Relaxed structures: P63mc AlN(11-20) on Pmc21 AlInN2(010) [wurtzite (10-10)]

2 cells of AlN(11-20) on 3 of AlInN2(010), with [1-100] along [001]; the film is strained by −0.1% and −0.8% in the plane and +0.4% along its normal. The learned potential PET-MAD placed the film on the substrate, for up to three pairs of terminations. DFT then relaxed up to 6 Å on each side of the interface, with the rest of the substrate held and the rest of the film rigid, and the same atoms of each slab alone.

The strained slab of P63mc AlN(11-20) alone (48 Al and 48 N atoms), relaxed in r2SCAN+rVV10:
96
Lattice="0 5.3682 0 -9.8641 0 0 0 0 30.24" pbc="T T F"
N -5.152 0.068 6.571
N -0.22 0.068 6.571
N -7.618 3.632 6.571
N -2.686 3.632 6.571
Al -9.384 3.795 6.742
Al -4.452 3.795 6.742
Al -6.918 5.274 6.742
Al -1.986 5.274 6.742
Al -9.483 0.967 8.071
N -7.594 0.952 8.113
Al -4.551 0.967 8.071
N -2.662 0.952 8.113
Al -7.017 2.733 8.071
N -5.128 2.748 8.113
Al -2.085 2.733 8.071
N -0.196 2.748 8.113
Al -7.008 0.056 9.685
N -5.114 0.072 9.669
Al -2.076 0.056 9.685
N -0.182 0.072 9.669
Al -9.474 3.643 9.685
N -7.58 3.628 9.669
Al -4.542 3.643 9.685
N -2.648 3.628 9.669
Al -9.474 0.955 11.227
N -7.584 0.953 11.232
Al -4.542 0.955 11.227
N -2.651 0.953 11.232
Al -7.008 2.744 11.226
N -5.117 2.747 11.232
Al -2.076 2.744 11.226
N -0.185 2.747 11.232
Al -7.007 0.06 12.786
N -5.117 0.063 12.786
Al -2.075 0.06 12.786
N -0.184 0.063 12.786
Al -9.473 3.638 12.786
N -7.582 3.636 12.785
Al -4.541 3.638 12.786
N -2.65 3.636 12.785
Al -9.473 0.954 14.342
N -7.582 0.952 14.342
Al -4.541 0.954 14.342
N -2.65 0.952 14.342
Al -7.007 2.744 14.342
N -5.117 2.747 14.342
Al -2.075 2.744 14.342
N -0.184 2.747 14.342
Al -7.007 0.06 15.898
N -5.117 0.063 15.898
Al -2.075 0.06 15.898
N -0.184 0.063 15.898
Al -9.473 3.638 15.898
N -7.582 3.636 15.898
Al -4.541 3.638 15.898
N -2.65 3.636 15.898
Al -9.473 0.954 17.454
N -7.582 0.952 17.454
Al -4.541 0.954 17.454
N -2.65 0.952 17.454
Al -7.007 2.744 17.454
N -5.117 2.747 17.455
Al -2.075 2.744 17.454
N -0.184 2.747 17.455
Al -7.008 0.059 19.006
N -5.119 0.062 19.006
Al -2.076 0.059 19.006
N -0.187 0.062 19.006
Al -9.474 3.641 19.005
N -7.585 3.638 19.005
Al -4.542 3.641 19.005
N -2.653 3.638 19.005
Al -9.475 0.961 20.543
Al -4.543 0.961 20.543
Al -7.009 2.74 20.544
Al -2.077 2.74 20.544
N -7.581 0.944 20.564
N -2.649 0.944 20.564
N -5.116 2.756 20.565
N -0.184 2.756 20.565
N -5.128 0.065 22.119
N -0.196 0.065 22.119
N -7.596 3.637 22.119
N -2.663 3.637 22.119
Al -7.017 0.049 22.159
Al -2.085 0.049 22.159
Al -9.485 3.653 22.158
Al -4.553 3.653 22.158
Al -9.385 1.117 23.48
Al -4.453 1.117 23.48
Al -6.919 2.586 23.48
Al -1.987 2.586 23.48
N -7.623 0.95 23.652
N -2.691 0.95 23.652
N -5.157 2.753 23.654
N -0.225 2.753 23.654
